Relaxed point defects in Sr4Hf3TiO12 (P-1)

Each is one defect in a periodic cell, named by the atoms that it adds and removes. Nearby atoms may have rearranged, and its site needn't be the most stable one. Unless it was free, the lattice is the bulk crystal's, which may come from another functional.

Sr in place of one Hf atom (Hf11O48Sr17Ti4, charge -2), loosely relaxed in r2SCAN:
80
Lattice="-11.4273 -0.0041 0.0106 -0.0081 -11.4313 0.0066 5.7049 -5.7126 8.0976" pbc="T T T"
Hf -8.573 -8.576 0.013
Hf -2.862 -8.573 0.008
Hf -5.737 -5.698 0.014
Hf -8.57 -2.86 0.012
Hf -2.856 -2.858 0.004
Hf -5.733 -0.003 0.007
O -4.509 -9.796 0.239
O -1.632 -4.498 0.245
O -10.233 -4.049 0.228
O -7.379 -10.237 0.262
O -1.625 -10.199 0.347
O -10.22 -9.779 0.33
O -4.461 -4.094 0.347
O -7.388 -4.491 0.408
O 0.206 -12.02 1.86
O -5.654 -11.752 2.042
Sr -3.022 -11.433 2.044
O -2.92 -8.163 2.044
O 0.086 -6.026 2.032
Sr -8.725 -11.402 2.091
Sr -5.823 -8.573 2.098
Sr -0.211 -8.57 2.063
O -8.396 -8.196 2.062
O -5.656 -6.094 2.054
Sr -8.659 -5.706 2.138
Sr -3.013 -5.659 2.075
Sr -5.866 -2.889 2.105
Sr -0.144 -2.942 2.085
O -8.556 -2.519 2.093
O -2.763 -2.529 2.076
O -1.797 -9.99 3.637
O 1.408 -9.615 3.662
O -7.281 -4.395 3.808
O -1.624 -4.447 3.816
O -4.4 -4.152 3.795
O -7.313 -10.111 3.853
O -4.456 -9.813 3.854
O 1.324 -4.126 3.853
Ti -8.576 -8.567 4.037
Ti -2.879 -8.579 4.047
Ti -8.565 -14.285 4.079
Ti -2.866 -14.298 4.088
Hf -5.721 -11.432 4.061
Sr -0.007 -11.429 4.059
Hf -5.716 -5.716 4.058
Hf -0.004 -5.714 4.055
O -6.985 -13.051 4.27
O -4.129 -12.754 4.27
O -7.035 -7.279 4.322
O -1.331 -7.301 4.253
O -4.154 -7.038 4.309
O 1.618 -6.979 4.289
O -1.424 -13.244 4.45
O 1.782 -12.866 4.473
Sr -5.618 -14.29 6.027
Sr -2.725 -11.463 6.036
O -2.88 -8.911 6.024
O 2.756 -8.901 6.029
Sr -5.568 -8.546 6.013
Sr 0.137 -8.482 6.023
Sr 3.003 -5.767 6.034
Sr -2.774 -5.727 5.979
O -3.045 -14.669 6.061
O 2.903 -14.694 6.066
Sr 0.193 -14.293 6.051
Sr 3.012 -11.43 6.067
O -5.785 -11.113 6.081
O -0.095 -5.403 6.076
O -5.777 -5.339 6.063
O -0.237 -10.834 6.255
O -4.047 -6.938 7.715
O -1.222 -13.085 7.795
O 1.607 -12.659 7.76
O 4.453 -7.334 7.755
O 4.49 -13.06 7.872
O -4.066 -12.63 7.865
O -1.203 -7.382 7.89
O 1.625 -6.931 7.86
Hf -5.701 -11.428 8.11
Hf -5.7 -5.734 8.103

Sr in place of one Hf atom (Hf11O48Sr17Ti4, charge -1, atomic moments summing to 0.9 μB), relaxed in r2SCAN:
80
Lattice="-11.4273 -0.0041 0.0106 -0.0081 -11.4313 0.0066 5.7049 -5.7126 8.0976" pbc="T T T"
Hf -8.574 -8.575 0.014
Hf -2.861 -8.573 0.008
Hf -11.403 -5.718 0.015
Hf -5.723 -5.716 0.031
Hf -8.57 -2.859 0.011
Hf -2.856 -2.858 0.005
Hf -5.735 -0.001 0.005
O -4.506 -9.798 0.234
O -1.628 -4.492 0.239
O -10.224 -4.052 0.226
O -7.382 -10.234 0.255
O -10.224 -9.775 0.311
O -4.463 -4.1 0.335
O -1.623 -10.2 0.356
O -7.373 -4.496 0.374
O 0.24 -12.024 1.863
O -5.663 -11.741 2.041
Sr -3.038 -11.426 2.047
O -2.925 -8.169 2.042
O 0.083 -6.016 2.032
Sr -8.688 -11.406 2.097
Sr -5.815 -8.588 2.102
Sr -0.208 -8.551 2.064
O -8.41 -8.209 2.066
O -5.657 -6.092 2.051
Sr -8.671 -5.701 2.137
Sr -2.993 -5.663 2.082
Sr -0.142 -2.966 2.087
Sr -5.857 -2.877 2.108
O -8.547 -2.543 2.091
O -2.765 -2.532 2.079
O -1.793 -9.987 3.641
O 1.414 -9.624 3.655
O -7.277 -4.397 3.814
O -1.62 -4.44 3.822
O -4.397 -4.152 3.805
O -7.309 -10.103 3.865
O -4.451 -9.816 3.861
O 1.33 -4.13 3.858
Ti -2.88 -8.576 4.041
Ti -8.564 -14.288 4.085
Hf -5.721 -11.432 4.062
Sr -0.008 -11.429 4.058
Ti -8.572 -8.565 4.051
Hf -5.717 -5.716 4.058
Hf -0.004 -5.714 4.053
Ti -2.863 -2.868 4.067
O -1.337 -7.298 4.25
O -6.991 -13.048 4.262
O -4.134 -12.761 4.258
O -7.039 -7.279 4.312
O -4.158 -7.036 4.303
O 1.614 -6.987 4.285
O -1.43 -13.234 4.458
O 1.778 -12.87 4.469
Sr -5.626 -14.274 6.023
Sr 0.191 -14.309 6.05
Sr -2.762 -11.458 6.029
O -2.888 -8.888 6.026
O 2.758 -8.897 6.026
Sr -5.577 -8.556 6.01
Sr 0.135 -8.46 6.02
Sr 2.986 -5.765 6.029
Sr -2.765 -5.733 5.98
O -3.031 -14.656 6.058
O 2.908 -14.69 6.068
Sr 3.026 -11.435 6.063
O -5.778 -11.123 6.083
O -0.092 -5.412 6.074
O -5.777 -5.34 6.066
O -0.267 -10.832 6.252
O -4.061 -6.935 7.746
O -1.22 -13.089 7.814
O 1.606 -12.657 7.752
O 4.456 -7.328 7.77
O 4.488 -13.059 7.877
O -4.062 -12.632 7.871
O -1.211 -7.379 7.891
O 1.62 -6.937 7.866
Hf -5.712 -5.717 8.086

Sr in place of one Ti atom (Hf12O48Sr17Ti3, charge -2), loosely relaxed in r2SCAN:
80
Lattice="-11.4273 -0.0041 0.0106 -0.0081 -11.4313 0.0066 5.7049 -5.7126 8.0976" pbc="T T T"
Hf -2.889 -8.575 0.008
Hf -5.719 -5.719 0.008
Hf -2.885 -2.892 0.022
O -1.65 -10.2 0.228
O -4.521 -9.776 0.205
O -7.376 -4.525 0.214
O -10.194 -4.09 0.227
O -7.359 -10.215 0.334
O -10.19 -9.814 0.341
O -1.589 -4.474 0.408
O -4.531 -4.099 0.444
O -8.362 -7.93 1.83
O -0.112 -11.885 2.002
O -5.461 -11.837 2.014
Sr -8.768 -11.456 2.048
Sr -0.215 -8.586 2.029
O 0.145 -6.07 2.039
Sr -2.936 -11.446 2.07
Sr -5.87 -8.625 2.075
O -2.845 -8.304 2.076
O -5.722 -6.088 2.053
Sr -3.009 -5.695 2.091
Sr -8.696 -5.579 2.085
Sr -5.821 -2.862 2.13
Sr -0.184 -2.92 2.063
O -8.508 -2.608 2.083
O -2.816 -2.497 2.113
O -7.204 -10.35 3.523
O 1.082 -9.96 3.523
O -1.616 -4.359 3.774
O -4.365 -4.108 3.798
O 1.295 -4.067 3.832
O -1.68 -10.139 3.859
O -4.399 -9.825 3.893
O -7.313 -4.386 3.876
Hf -5.701 -11.454 4.038
Hf -0.045 -11.45 4.033
Ti 2.85 -2.858 4.047
Ti -2.866 -8.576 4.054
Sr 2.848 -8.576 4.053
Hf -5.686 -5.702 4.078
Hf -0.034 -5.696 4.073
Ti -2.863 -2.859 4.053
O 1.579 -12.766 4.239
O -1.331 -7.326 4.218
O -7.027 -13.083 4.28
O -1.369 -13.042 4.315
O -4.117 -12.79 4.337
O -4.05 -7.011 4.255
O -6.813 -7.193 4.585
O 1.476 -6.796 4.577
O -2.917 -14.654 5.999
O 2.775 -14.542 6.029
Sr 0.087 -14.29 5.984
Sr -5.55 -14.233 6.047
Sr 2.964 -11.576 6.028
Sr -2.726 -11.455 6.023
O -2.884 -8.845 6.036
Sr 0.133 -8.524 6.036
Sr -2.794 -5.706 6.041
O -5.881 -11.077 6.07
O -0.014 -11.064 6.06
Sr -5.511 -8.563 6.081
Sr 3.034 -5.694 6.066
O -5.624 -5.269 6.109
O -0.269 -5.317 6.096
O 2.617 -9.227 6.284
O -1.201 -13.054 7.673
O -4.148 -12.679 7.701
O 4.456 -7.342 7.767
O 1.624 -6.938 7.774
O 4.459 -13.06 7.883
O 1.644 -12.627 7.899
O -1.213 -7.374 7.909
O -4.083 -6.952 7.883
Hf -2.849 -14.258 8.089
Hf -5.727 -11.433 8.108
Hf -2.844 -8.579 8.106
Hf -0.009 -5.716 8.102
Hf 5.701 -5.716 8.096

Sr in place of one Ti atom (Hf12O48Sr17Ti3, charge -1, atomic moments summing to 0.9 μB), loosely relaxed in r2SCAN:
80
Lattice="-11.4273 -0.0041 0.0106 -0.0081 -11.4313 0.0066 5.7049 -5.7126 8.0976" pbc="T T T"
Hf -2.872 -2.869 0.042
O -1.648 -10.199 0.22
O -4.52 -9.779 0.196
O -7.368 -4.521 0.213
O -10.189 -4.095 0.219
O -7.361 -10.215 0.332
O -10.189 -9.813 0.355
O -1.59 -4.466 0.394
O -4.516 -4.094 0.403
O -8.338 -7.93 1.834
O -0.118 -11.881 2.002
O -5.466 -11.831 2.016
Sr -0.231 -8.582 2.036
O 0.144 -6.064 2.04
Sr -8.754 -11.474 2.05
Sr -2.939 -11.43 2.071
Sr -5.833 -8.63 2.074
O -2.852 -8.316 2.076
O -5.709 -6.062 2.05
Sr -2.998 -5.708 2.089
Sr -8.698 -5.554 2.085
Sr -5.828 -2.86 2.124
Sr -0.165 -2.922 2.066
O -8.515 -2.619 2.085
O -2.818 -2.496 2.112
O -7.195 -10.333 3.523
O 1.094 -9.969 3.516
O -1.614 -4.358 3.774
O -4.36 -4.103 3.8
O 1.298 -4.076 3.841
O -1.672 -10.135 3.862
O -4.392 -9.833 3.903
O -7.306 -4.379 3.881
Hf -5.695 -11.46 4.039
Hf -0.05 -11.457 4.031
Ti 2.85 -2.858 4.047
Ti -2.866 -8.576 4.055
Sr 2.847 -8.575 4.052
Hf -5.681 -5.695 4.08
Hf -0.039 -5.692 4.072
Ti -2.863 -2.859 4.053
O 1.573 -12.772 4.233
O -1.339 -7.318 4.208
O -7.031 -13.074 4.27
O -1.373 -13.047 4.313
O -4.118 -12.792 4.337
O -4.06 -7.016 4.251
O -6.825 -7.184 4.593
O 1.466 -6.815 4.58
O -2.914 -14.656 6
O 2.782 -14.533 6.027
Sr 0.095 -14.292 5.989
Sr -5.568 -14.229 6.045
Sr 2.966 -11.602 6.028
Sr -2.737 -11.442 6.025
O -2.877 -8.835 6.036
Sr 0.097 -8.52 6.036
Sr -2.794 -5.723 6.041
O -5.88 -11.084 6.07
O -0.027 -11.089 6.062
Sr -5.497 -8.568 6.075
Sr 3.019 -5.677 6.062
O -5.618 -5.272 6.11
O -0.266 -5.322 6.095
O 2.597 -9.226 6.279
O -1.218 -13.058 7.712
O -4.145 -12.686 7.716
O 4.456 -7.34 7.754
O 1.627 -6.938 7.777
O 4.455 -13.057 7.892
O 1.635 -12.63 7.9
O -1.213 -7.372 7.917
O -4.086 -6.953 7.891
Hf -2.862 -14.282 8.07
Hf 2.813 -14.288 8.103
Hf -0.015 -11.432 8.105
Hf 5.7 -11.43 8.098
Hf -2.843 -8.576 8.106
Hf -0.009 -5.716 8.101
Hf 5.703 -5.715 8.096

Hf in place of one O atom (Hf13O47Sr16Ti4, charge +2), loosely relaxed in r2SCAN:
80
Lattice="-11.4273 -0.0041 0.0106 -0.0081 -11.4313 0.0066 5.7049 -5.7126 8.0976" pbc="T T T"
Hf -0.01 -11.374 0.032
Hf -2.831 -8.53 0.037
Hf -0.015 -5.717 0.003
O -10.206 -9.755 0.068
Hf -5.717 -5.768 0.054
Hf -8.711 -2.841 0.121
O -1.637 -10.171 0.221
O -4.412 -9.868 0.173
O -7.408 -4.502 0.189
O -1.693 -4.495 0.154
O -7.339 -10.216 0.294
O -10.315 -4.027 0.294
Sr -5.745 -8.61 1.944
O -5.506 -11.818 1.957
Sr -8.64 -11.502 2.028
O -5.548 -5.866 2.048
Sr -2.945 -5.691 2.041
O -3.025 -2.616 2.006
O 0.155 -11.486 2.07
Sr -2.895 -11.437 2.091
Sr -0.065 -8.565 2.106
O -8.685 -8.292 2.065
O -2.754 -8.28 2.136
O 0.054 -5.992 2.059
Sr -8.689 -5.66 2.085
Sr -5.801 -2.923 2.076
Sr -0.153 -2.764 2.062
O -8.536 -2.61 2.113
O -7.336 -10.307 3.768
O -4.435 -9.817 3.77
O -1.683 -4.391 3.772
Ti -8.204 -8.576 3.858
O -7.295 -4.407 3.913
O 1.323 -4.008 3.863
Ti -2.882 -14.258 4.026
O -1.346 -13 4.017
Hf -5.729 -11.497 3.998
O -1.655 -10.087 3.995
Ti -3.038 -8.662 4.026
Hf -0.015 -5.489 4.036
O -4.384 -4.081 3.976
Ti -8.55 -14.243 4.091
Hf 0.003 -11.412 4.077
O -6.751 -7.41 4.059
Hf -5.637 -5.69 4.061
O -7.005 -13.073 4.196
O -4.129 -12.776 4.249
O 1.622 -12.678 4.225
O -3.923 -6.954 4.236
O 1.202 -9.672 4.255
O -0.59 -7.435 4.464
Hf 1.29 -7.864 5.34
O -2.772 -14.421 6.016
O 2.839 -14.427 6.036
Sr -5.601 -14.256 6.037
Sr -2.908 -11.571 6.009
Sr 2.939 -11.37 5.999
O -5.718 -11.151 6.044
O -3.113 -8.857 6.047
O 3.11 -8.743 5.971
Sr 0.086 -14.151 6.054
O -0.235 -11.484 6.103
Sr -5.679 -8.535 6.143
Sr -2.806 -5.641 6.098
O -5.784 -5.509 6.087
Sr 3.101 -5.423 6.074
O -0.218 -5.209 6.052
Sr -0.802 -9.132 6.282
O 1.539 -7.029 7.328
O 4.521 -13.075 7.92
O -4.052 -12.6 7.919
O -1.337 -7.327 7.913
O 1.656 -12.627 7.951
O -4.129 -6.913 7.957
Hf -0.025 -5.734 8.016
Hf -2.86 -14.276 8.098
O -1.17 -13.141 8.106
O 1.129 -9.757 8.069
Hf 2.815 -8.573 8.071
O 4.418 -7.279 8.092

Hf in place of one O atom (Hf13O47Sr16Ti4, charge +4), loosely relaxed in r2SCAN:
80
Lattice="-11.4273 -0.0041 0.0106 -0.0081 -11.4313 0.0066 5.7049 -5.7126 8.0976" pbc="T T T"
Hf -2.841 -2.872 0.04
Hf -8.545 -2.831 0.03
Hf 0.038 -5.799 0.066
O -1.537 -4.517 0.1
O -9.765 -1.17 0.098
O -4.008 -1.188 0.075
O -10.169 -4.129 0.317
O -9.547 -6.987 0.369
O -4.446 -4.078 0.356
O -10.105 -9.561 0.688
O -0.334 -11.562 2.021
Sr -0.925 -9.022 2.002
Sr -2.927 -5.756 2.049
O -5.841 -11.489 2.051
Sr -2.989 -11.515 2.118
Sr -8.558 -11.398 2.073
Sr -5.649 -8.562 2.093
O -3.117 -8.484 2.053
O 0.037 -6.41 2.061
O -5.897 -5.941 2.053
Sr -8.415 -5.327 2.084
Sr -5.701 -2.772 2.077
O -8.317 -2.748 2.09
Sr -0.007 -2.745 2.06
O -2.591 -2.644 2.079
Hf -9.892 -8.068 2.169
O 1.289 -9.627 3.486
O -4.24 -4.218 3.719
O 1.378 -4.172 3.773
O 1.52 -12.759 3.939
O 1.764 -7.028 3.932
Ti -8.578 -14.226 4.033
O -4.209 -12.879 3.962
Hf -0.034 -11.414 4.045
O -4.375 -9.913 4.024
Hf 0.012 -5.738 4.005
O -1.456 -4.332 3.968
Ti -2.844 -2.877 3.951
Hf -5.692 -11.472 4.093
O -1.621 -10.049 4.099
O -4.204 -7.093 4.131
Hf -5.667 -5.653 4.088
O -7.208 -4.285 4.122
O -7.239 -10.056 4.18
Ti -2.982 -8.548 4.161
O -1.442 -7.285 4.188
O -7.153 -12.919 4.272
O -1.393 -12.926 4.318
Ti -8.284 -8.534 4.352
O -6.981 -7.259 4.522
Sr 0.078 -14.371 5.848
O -3.143 -14.47 5.953
O 2.623 -14.359 5.956
Sr -5.795 -14.287 5.99
Sr -2.809 -11.406 6.002
O 0.282 -11.122 6.026
Sr -0.028 -8.593 5.992
Sr -2.811 -5.812 5.98
O 0.189 -5.719 6.001
Sr 2.888 -11.488 6.082
O 2.541 -8.776 6.093
O -3.059 -8.646 6.072
Sr 2.855 -5.681 6.052
O -5.386 -5.348 6.121
O -5.435 -11.475 6.162
Sr -5.58 -8.711 6.165
O -1.125 -13.115 7.707
Hf -2.688 -14.327 7.829
O 4.528 -7.327 7.78
O 4.455 -13.108 7.914
O -1.184 -7.394 7.906
O -1.725 -16.033 8.034
Hf 2.694 -14.266 7.986
O -1.641 -10.214 8.024
O 4.024 -15.89 8.064
O 1.068 -15.439 8.104
O 1.696 -12.538 8.051
Hf 0.019 -11.399 8.08
Hf 0.01 -5.745 8.072
Hf 5.693 -5.727 8.08

Hf in place of one O atom (Hf13O47Sr16Ti4, charge +6), loosely relaxed in r2SCAN:
80
Lattice="-11.4273 -0.0041 0.0106 -0.0081 -11.4313 0.0066 5.7049 -5.7126 8.0976" pbc="T T T"
O -1.584 -10.171 0.047
Hf -8.541 -2.861 0.01
Hf -2.836 -2.918 0.042
Hf -5.707 -11.255 0.132
Hf -2.806 -8.513 0.06
Hf -5.71 -5.817 0.118
O -10.208 -9.818 0.196
O -4.02 -6.907 0.174
O -10.149 -4.01 0.252
O -4.432 -9.752 0.402
O -4.499 -4.154 0.36
O -0.115 -11.69 1.977
O -6.025 -11.59 2.044
Sr -8.669 -11.448 1.993
Sr -2.793 -11.448 2.003
Sr -0.059 -8.578 2.023
O -0.046 -5.938 2.031
Sr -8.589 -5.659 1.985
Sr -2.767 -5.67 1.997
Sr -0.041 -2.794 2
O -8.204 -2.595 2.001
Sr -5.781 -8.515 2.093
O -6.11 -6.045 2.141
Sr -5.658 -2.761 2.076
O -2.698 -2.696 2.06
O -8.465 -8.46 2.16
O -2.535 -8.294 2.172
O -4.31 -9.949 3.648
O -4.16 -4.246 3.743
O 1.572 -4.121 3.695
O 1.361 -9.965 3.804
O 1.53 -12.867 3.914
Hf 0.119 -5.482 3.934
Ti -8.506 -14.18 3.98
Ti -2.843 -14.241 4.047
O -4.265 -12.858 4.008
Hf -0.013 -11.571 3.973
O -1.58 -10.155 3.974
Ti -3.014 -8.739 3.953
Ti 2.703 -8.742 3.982
O -4.231 -7.177 4.031
Hf -5.517 -5.554 3.99
Hf -5.747 -11.412 4.082
O -1.463 -4.34 4.06
O -7.06 -4.155 4.065
O -1.413 -13.018 4.207
O -7.11 -9.668 4.245
O -7.201 -12.768 4.327
O 2.059 -6.893 4.329
O -0.605 -7.288 4.641
O -2.999 -8.731 5.94
O -3.051 -14.368 5.988
Sr -5.685 -14.234 6.048
Sr 0.084 -14.215 6.041
Sr -2.913 -11.676 6.029
Sr -0.679 -9.408 6.016
Sr -2.709 -5.848 5.991
O -5.731 -5.709 5.982
Sr 3.175 -5.234 5.992
O 2.71 -14.282 6.056
O 0.168 -11.595 6.083
Sr 2.796 -11.519 6.121
O -5.419 -11.215 6.061
O 2.256 -8.792 6.083
Sr -5.563 -8.6 6.144
Hf 0.907 -7.262 6.086
O 0.556 -5.293 6.064
O -0.855 -7.375 7.475
O 4.538 -13.028 7.884
O 4.51 -7.415 7.884
O 1.716 -6.838 7.938
O -1.699 -16.01 7.985
O -1.177 -13.202 7.976
O -1.664 -10.278 8.023
O 4.09 -10.216 8.03
O -3.948 -6.886 7.99
Hf -2.882 -14.316 8.067
O -4.013 -12.629 8.089
Hf -5.665 -11.429 8.08
Hf -5.69 -5.744 8.057

Hf in place of one O atom (Hf13O47Sr16Ti4, charge +3, atomic moments summing to 0.8 μB), loosely relaxed in r2SCAN:
80
Lattice="-11.4273 -0.0041 0.0106 -0.0081 -11.4313 0.0066 5.7049 -5.7126 8.0976" pbc="T T T"
Hf -0.021 -11.377 0.035
O -10.185 -9.776 0.039
Hf -2.828 -8.523 0.031
O -6.887 -7.413 0.026
Hf -5.724 -5.754 0.05
Hf -0.017 -5.716 0.012
O -4.398 -9.882 0.112
O -1.703 -4.496 0.138
Hf -8.713 -2.853 0.123
O -1.304 -1.564 0.05
O -1.629 -10.16 0.203
O -7.422 -4.511 0.192
O -7.331 -10.202 0.296
O -10.323 -4.029 0.292
Sr -5.679 -8.6 1.885
O -5.492 -11.802 1.955
Sr -8.644 -11.503 2.009
O -5.52 -5.81 2.046
Sr -2.928 -5.696 2.038
O -3.085 -2.632 2.001
Sr -2.882 -11.442 2.09
O 0.152 -11.438 2.078
Sr -0.068 -8.572 2.104
O -8.689 -8.314 2.079
O -2.79 -8.303 2.131
O 0.045 -5.994 2.07
Sr -8.686 -5.655 2.076
Sr -5.805 -2.93 2.069
Sr -0.131 -2.761 2.082
O -8.562 -2.632 2.118
O -1.628 -4.322 3.724
O -7.364 -10.333 3.773
O -4.473 -9.806 3.78
Ti -8.131 -8.592 3.828
O -7.274 -4.414 3.916
O 1.381 -4.081 3.916
Ti -2.901 -14.248 4.037
O -1.374 -12.974 3.986
Hf -5.733 -11.507 3.996
O -1.662 -10.056 3.995
Ti -3.078 -8.674 4.031
O -6.684 -7.454 4.002
Hf -0.045 -5.483 4.046
O -4.354 -4.088 4.025
Ti -8.559 -14.237 4.088
Hf -0.018 -11.411 4.081
Hf -5.63 -5.688 4.063
O -6.999 -13.081 4.162
O -4.122 -12.763 4.24
O 1.594 -12.703 4.206
O -3.875 -6.927 4.218
O 1.206 -9.686 4.314
O -0.464 -7.446 4.472
Hf 1.343 -7.897 5.361
O -2.756 -14.394 6.012
O 2.866 -14.373 6.028
Sr -2.921 -11.565 6.032
Sr 2.925 -11.374 6.009
O -5.723 -11.181 6.043
O -3.136 -8.834 6.038
O 3.145 -8.717 5.952
O -0.26 -5.207 6.046
Sr -5.641 -14.267 6.051
Sr 0.058 -14.15 6.069
O -0.259 -11.491 6.097
O -5.801 -5.565 6.085
Sr -2.852 -5.627 6.146
Sr 3.085 -5.364 6.087
Sr -5.688 -8.539 6.178
Sr -0.815 -9.131 6.279
O 1.523 -7.046 7.286
O -4.062 -12.608 7.937
O -1.346 -7.328 7.925
O 4.521 -13.073 7.952
O 1.637 -12.635 7.965
O 1.126 -9.752 7.992
O -4.143 -6.928 7.982
Hf -0.036 -5.734 8.015
Hf -2.858 -14.27 8.101
Hf 2.816 -8.58 8.095

Hf in place of one O atom (Hf13O47Sr16Ti4, charge +5, atomic moments summing to 0.6 μB), loosely relaxed in r2SCAN:
80
Lattice="-11.4273 -0.0041 0.0106 -0.0081 -11.4313 0.0066 5.7049 -5.7126 8.0976" pbc="T T T"
Hf 0.019 -5.777 0.035
Hf -8.565 -2.809 0.029
O -1.549 -4.519 0.116
Hf -2.852 -2.877 0.096
O -4.014 -1.198 0.105
O -9.747 -1.131 0.087
O -9.501 -6.917 0.321
O -10.179 -4.114 0.308
O -4.443 -4.088 0.373
O -10.085 -9.475 0.681
O -5.844 -11.466 2.047
O 0.028 -6.436 2.041
O -5.943 -5.968 2.043
Sr -3.001 -11.515 2.127
O -0.255 -11.53 2.053
Sr -8.589 -11.405 2.077
Sr -0.871 -9.06 2.06
Sr -5.606 -8.579 2.095
O -3.079 -8.529 2.064
Hf -9.923 -7.921 2.076
Sr -2.932 -5.788 2.053
Sr -8.402 -5.242 2.075
Sr -5.73 -2.769 2.074
Sr -0.003 -2.758 2.074
O -8.347 -2.729 2.09
O -2.576 -2.635 2.099
O 1.508 -9.489 3.435
O -4.251 -4.246 3.694
O 1.869 -6.959 3.827
O 1.367 -4.164 3.783
Ti -2.906 -2.925 3.944
Ti -8.587 -14.221 4.044
O -4.233 -12.901 3.955
O 1.522 -12.768 3.976
O -4.346 -9.938 4.028
Hf 0.01 -5.742 4.013
O -1.456 -4.357 3.961
Hf -5.708 -11.472 4.084
Hf -0.092 -11.506 4.099
O -1.574 -10.049 4.144
O -4.209 -7.109 4.101
Hf -5.712 -5.697 4.079
O -7.196 -4.272 4.106
O -7.24 -10.025 4.175
Ti -2.98 -8.552 4.16
O -1.425 -7.3 4.179
O -7.164 -12.908 4.264
O -1.401 -12.947 4.359
Ti 3.046 -8.573 4.401
O -7.019 -7.279 4.498
O -3.184 -14.522 5.918
Sr 0.097 -14.416 5.873
O 2.659 -14.373 5.968
Sr -5.833 -14.309 5.977
Sr -2.854 -11.38 6.027
O 0.342 -11.113 6.032
Sr -0.107 -8.622 6.046
Sr -2.839 -5.826 5.974
O 0.23 -5.76 5.993
O -5.456 -11.452 6.149
Sr 2.879 -11.53 6.102
O 2.558 -8.763 6.117
Sr -5.605 -8.696 6.13
O -3.063 -8.625 6.069
Sr 2.861 -5.683 6.055
O -5.42 -5.386 6.115
O -1.139 -13.105 7.665
Hf -2.693 -14.326 7.753
O 4.531 -7.342 7.813
O 4.465 -13.109 7.911
O -1.2 -7.371 7.916
O -1.713 -16.004 8.02
Hf 2.721 -14.278 8.008
O -1.615 -10.172 7.996
O 4.037 -15.9 8.1
O 1.083 -15.448 8.094
O 1.688 -12.564 8.089
Hf 0.015 -11.413 8.078
Hf 0.011 -5.746 8.074
Hf 5.678 -5.748 8.08

Hf in place of one Sr atom (Hf13O48Sr15Ti4, charge +2), loosely relaxed in r2SCAN:
80
Lattice="-11.4273 -0.0041 0.0106 -0.0081 -11.4313 0.0066 5.7049 -5.7126 8.0976" pbc="T T T"
Hf -5.736 -11.416 0.021
Hf -8.564 -8.434 0.022
Hf -5.72 -5.751 0.025
Hf -8.54 -2.873 0.019
Hf -2.878 -2.846 0.069
O -1.619 -10.187 0.249
O -4.498 -9.809 0.188
O -4.541 -4.059 0.185
O -7.338 -10.109 0.342
O -10.132 -9.8 0.287
O -1.578 -4.458 0.321
O -7.491 -4.692 0.626
O -10.031 -4.278 0.562
O -8.52 -7.453 1.904
O 0.068 -11.722 2.036
O -5.46 -6.138 2.027
O 0.384 -6.134 2.034
O -5.651 -11.728 2.052
Sr -8.68 -11.413 2.051
Sr -2.95 -11.421 2.075
Sr -5.797 -8.622 2.084
Sr -0.134 -8.617 2.073
O -2.924 -8.34 2.097
Sr -2.963 -5.731 2.08
Hf -8.872 -5.414 2.073
Sr -5.778 -2.858 2.101
Sr -0.154 -2.828 2.088
O -2.885 -2.568 2.083
O -8.518 -2.532 2.123
O -7.46 -4.671 3.512
O 1.448 -4.3 3.622
O -7.3 -10.043 3.732
O -1.549 -10.051 3.823
O 1.413 -9.872 3.781
O -1.511 -4.348 3.776
O -4.338 -9.925 3.92
O -4.382 -4.195 3.877
Ti 2.819 -14.218 4.028
Hf -0.018 -11.385 4.05
Ti -2.896 -8.582 4.01
Hf -5.743 -5.77 4.006
Hf -0.021 -5.757 4.046
Ti -2.893 -14.287 4.092
Hf -5.751 -11.415 4.064
O -1.403 -12.953 4.22
Ti 2.868 -8.54 4.218
O -1.396 -7.262 4.16
O -7.087 -13.056 4.278
O 1.504 -12.882 4.282
O -4.215 -12.832 4.278
O -7.034 -7.368 4.345
O -4.169 -7.139 4.337
O 1.558 -7.118 4.387
Sr -2.774 -11.461 5.939
O -2.846 -14.599 5.995
O 2.854 -14.635 5.977
Sr 0.017 -14.302 6.005
Sr 2.896 -11.446 6.047
O 2.85 -8.912 6.027
Sr 0.07 -8.523 6.031
Sr -2.838 -5.698 6.01
O -5.792 -5.387 6.048
Sr -5.588 -14.266 6.077
O -5.88 -11.048 6.089
O -0.08 -11.044 6.073
O -2.829 -8.934 6.11
Sr -5.603 -8.524 6.05
Sr 2.945 -5.733 6.059
O -0.119 -5.424 6.051
O -4.185 -12.706 7.57
O -1.207 -13.048 7.693
O 1.62 -12.662 7.807
O 4.46 -7.327 7.883
O -4.124 -7.044 7.873
O 1.617 -6.934 7.851
O 4.452 -13.049 8.001
O -1.204 -7.411 7.96
Hf -5.726 -17.132 8.11
Hf 2.817 -14.307 8.068
Hf -5.726 -11.466 8.1
